Relaxed structures: I4/mmm Rb2HgO2(110) on Fd-3m Si(110)

2 cells of Rb2HgO2(110) on 4 of Si(110), with [1-11] along [1-10]; the film is strained by +3.1% and −1.8% in the plane and −1.1% along its normal. The learned potential PET-MAD placed the film on the substrate, for up to three pairs of terminations. DFT then relaxed up to 6 Å on each side of the interface, with the rest of the substrate held and the rest of the film rigid, and the same atoms of each slab alone.

The interface (8 H, 14 Hg, 28 O, 28 Rb and 96 Si atoms), relaxed in r2SCAN+rVV10:
174
Lattice="-7.6806 0 0 -3.8403 -10.862 0 0 0 56" pbc="T T F"
H -7.673 -8.639 6.735
H -3.832 -8.639 6.735
H -9.589 -6.282 6.735
H -5.749 -6.282 6.735
H -7.673 -3.208 6.735
H -3.832 -3.208 6.735
H -5.749 -0.851 6.735
H -1.909 -0.851 6.735
Si -9.593 -10.842 7.95
Si -5.753 -10.842 7.95
Si -7.672 -9.507 7.951
Si -3.832 -9.507 7.951
Si -5.753 -5.411 7.95
Si -1.913 -5.411 7.95
Si -7.672 -4.076 7.951
Si -3.832 -4.076 7.951
Si -9.594 -6.785 9.85
Si -5.754 -6.785 9.85
Si -5.754 -1.354 9.85
Si -1.913 -1.354 9.85
Si -7.675 -8.139 9.851
Si -3.834 -8.139 9.851
Si -7.675 -2.708 9.851
Si -3.835 -2.708 9.851
Si -9.598 -10.858 11.765
Si -5.758 -10.858 11.765
Si -7.677 -9.503 11.763
Si -3.836 -9.503 11.763
Si -9.598 -5.427 11.765
Si -5.758 -5.427 11.765
Si -7.677 -4.072 11.763
Si -3.836 -4.072 11.763
Si -7.681 -8.146 13.678
Si -3.84 -8.146 13.678
Si -9.601 -6.789 13.678
Si -5.76 -6.789 13.678
Si -7.681 -2.716 13.678
Si -3.84 -2.716 13.678
Si -5.76 -1.358 13.678
Si -1.92 -1.358 13.678
Si -7.681 -9.504 15.598
Si -3.84 -9.504 15.598
Si -5.76 -5.431 15.598
Si -1.92 -5.431 15.598
Si -7.681 -4.073 15.598
Si -3.84 -4.073 15.598
Si -5.76 0 15.598
Si -1.92 0 15.598
Si -7.681 -8.146 17.518
Si -3.84 -8.146 17.518
Si -9.601 -6.789 17.518
Si -5.76 -6.789 17.518
Si -7.681 -2.716 17.518
Si -3.84 -2.716 17.518
Si -5.76 -1.358 17.518
Si -1.92 -1.358 17.518
Si -7.681 -9.504 19.439
Si -3.84 -9.504 19.439
Si -5.76 -5.431 19.439
Si -1.92 -5.431 19.439
Si -7.681 -4.073 19.439
Si -3.84 -4.073 19.439
Si -5.76 0 19.439
Si -1.92 0 19.439
Si -7.681 -8.146 21.359
Si -3.84 -8.146 21.359
Si -9.601 -6.789 21.359
Si -5.76 -6.789 21.359
Si -7.681 -2.716 21.359
Si -3.84 -2.716 21.359
Si -5.76 -1.358 21.359
Si -1.92 -1.358 21.359
Si -7.681 -9.504 23.279
Si -3.84 -9.504 23.279
Si -5.76 -5.431 23.279
Si -1.92 -5.431 23.279
Si -7.681 -4.073 23.279
Si -3.84 -4.073 23.279
Si -5.76 0 23.279
Si -1.92 0 23.279
Si -7.697 -8.11 25.106
Si -3.841 -8.105 25.186
Si -9.599 -6.754 25.227
Si -5.787 -6.791 25.15
Si -5.723 -1.351 25.215
Si -1.938 -1.396 25.246
Si -3.873 -2.826 25.283
Si -7.663 -2.719 25.267
Si -9.529 -10.717 27.05
Si -5.704 -10.706 27.094
Si -7.581 -9.343 27.059
Si -3.75 -9.37 27.151
Si -6.015 -5.68 27.195
Si -9.609 -5.479 27.23
Si -3.976 -4.36 27.168
Si -7.736 -4.053 27.245
Si -7.065 -7.508 28.516
Si -2.109 -1.644 28.502
Si -5.794 -1.312 28.841
Si -4.009 -2.833 28.921
Si -7.745 -2.557 29.168
Si -3.199 -8.452 29.251
Si -9.218 -6.713 29.259
Si -5.24 -7.816 29.967
O -9.14 -6.001 30.693
O -7.775 -2.925 30.727
Hg -4.695 -0.727 30.894
O -5.59 -7.653 31.515
Rb -6.52 -5.018 31.657
Rb -0.655 -0.021 31.753
Rb -2.414 -3.529 31.882
Rb -8.068 -8.604 32.026
O -3.279 -0.46 32.283
Hg -3.256 -6.889 32.567
O -4.211 -10.414 34.75
O -6.185 -4.893 34.709
Hg -10.086 -9.618 34.825
Rb -5.658 -7.895 34.752
Hg -4.312 -4.264 34.801
Rb -7.571 -2.371 34.815
O -8.271 -8.842 34.885
O -2.452 -3.592 34.853
Rb -3.035 -0.615 34.858
Rb -8.691 -6.026 34.97
Rb -4.731 -10.49 37.677
Rb -7.809 -8.831 37.678
O -5.292 -7.444 37.674
Hg -3.39 -6.938 37.678
O -9.166 -6.45 37.678
Rb -6.651 -5.059 37.677
Rb -2.049 -3.4 37.678
O -7.212 -2.013 37.674
Hg -5.311 -1.507 37.678
O -3.405 -1.019 37.678
O -4.331 -10.159 40.533
Hg -10.111 -9.654 40.538
O -8.206 -9.165 40.537
Rb -5.691 -7.775 40.536
Rb -8.769 -6.116 40.538
O -6.252 -4.728 40.533
Hg -4.351 -4.223 40.538
O -2.445 -3.735 40.537
Rb -7.611 -2.344 40.536
Rb -3.009 -0.685 40.538
Rb -4.731 -10.49 43.396
Rb -7.809 -8.831 43.398
O -5.292 -7.444 43.393
Hg -3.39 -6.938 43.398
O -9.166 -6.45 43.397
Rb -6.651 -5.059 43.396
Rb -2.049 -3.4 43.398
O -7.212 -2.013 43.393
Hg -5.311 -1.507 43.398
O -3.405 -1.019 43.397
Rb -5.677 -7.806 46.248
Rb -8.791 -6.075 46.249
Rb -7.598 -2.376 46.248
Rb -3.031 -0.644 46.249
O -4.284 -10.352 46.313
Hg -10.115 -9.654 46.312
O -8.265 -8.963 46.312
O -6.204 -4.921 46.313
Hg -4.354 -4.223 46.312
O -2.505 -3.532 46.312
O -5.229 -7.684 49.081
Hg -3.4 -6.942 49.095
O -9.251 -6.207 49.076
O -7.149 -2.252 49.081
Hg -5.32 -1.511 49.095
O -3.491 -0.776 49.076
Rb -4.745 -10.577 49.162
Rb -7.81 -8.738 49.162
Rb -6.666 -5.146 49.162
Rb -2.049 -3.307 49.162

The strained slab of I4/mmm Rb2HgO2(110) alone (14 Hg, 28 O and 28 Rb atoms), relaxed in r2SCAN+rVV10:
70
Lattice="-7.6806 0 0 -3.8403 -10.862 0 0 0 30.72" pbc="T T F"
Rb -4.78 -10.606 6.738
Rb -7.842 -8.751 6.737
Rb -6.697 -5.176 6.734
Rb -2.087 -3.32 6.736
O -5.26 -7.71 6.815
Hg -3.431 -6.964 6.806
O -9.283 -6.225 6.823
O -7.182 -2.278 6.812
Hg -5.354 -1.534 6.803
O -3.526 -0.793 6.822
O -4.316 -10.377 9.585
Hg -10.149 -9.677 9.589
O -8.3 -8.983 9.589
Rb -5.711 -7.84 9.648
O -6.236 -4.947 9.581
Hg -4.387 -4.248 9.587
O -2.539 -3.553 9.589
Rb -7.625 -2.409 9.645
Rb -3.069 -0.659 9.649
Rb -8.823 -6.089 9.651
Rb -4.767 -10.511 12.501
Rb -7.846 -8.852 12.502
O -5.328 -7.465 12.498
Hg -3.427 -6.959 12.502
O -9.203 -6.471 12.502
Rb -6.687 -5.08 12.501
Rb -2.085 -3.421 12.502
O -7.248 -2.034 12.498
Hg -5.347 -1.528 12.502
O -3.442 -1.04 12.502
O -4.368 -10.18 15.358
Hg -10.148 -9.675 15.362
O -8.242 -9.187 15.361
Rb -5.727 -7.796 15.36
Rb -8.806 -6.137 15.362
O -6.288 -4.749 15.358
Hg -4.387 -4.244 15.362
O -2.482 -3.756 15.361
Rb -7.647 -2.365 15.36
Rb -3.045 -0.706 15.362
Rb -4.767 -10.511 18.22
Rb -7.846 -8.852 18.222
O -5.328 -7.465 18.217
Hg -3.427 -6.959 18.222
O -9.203 -6.471 18.221
Rb -6.687 -5.08 18.22
Rb -2.085 -3.421 18.222
O -7.248 -2.034 18.217
Hg -5.347 -1.528 18.222
O -3.442 -1.04 18.221
O -4.321 -10.373 21.138
Hg -10.151 -9.675 21.136
O -8.302 -8.984 21.136
Rb -5.714 -7.828 21.072
Rb -8.828 -6.096 21.073
O -6.241 -4.942 21.138
Hg -4.391 -4.244 21.136
O -2.542 -3.553 21.136
Rb -7.634 -2.397 21.072
Rb -3.067 -0.665 21.073
O -5.265 -7.705 23.905
Hg -3.437 -6.963 23.919
O -9.288 -6.228 23.9
O -7.186 -2.274 23.905
Hg -5.357 -1.532 23.919
O -3.527 -0.797 23.9
Rb -4.782 -10.598 23.986
Rb -7.846 -8.759 23.986
Rb -6.702 -5.167 23.986
Rb -2.086 -3.328 23.986
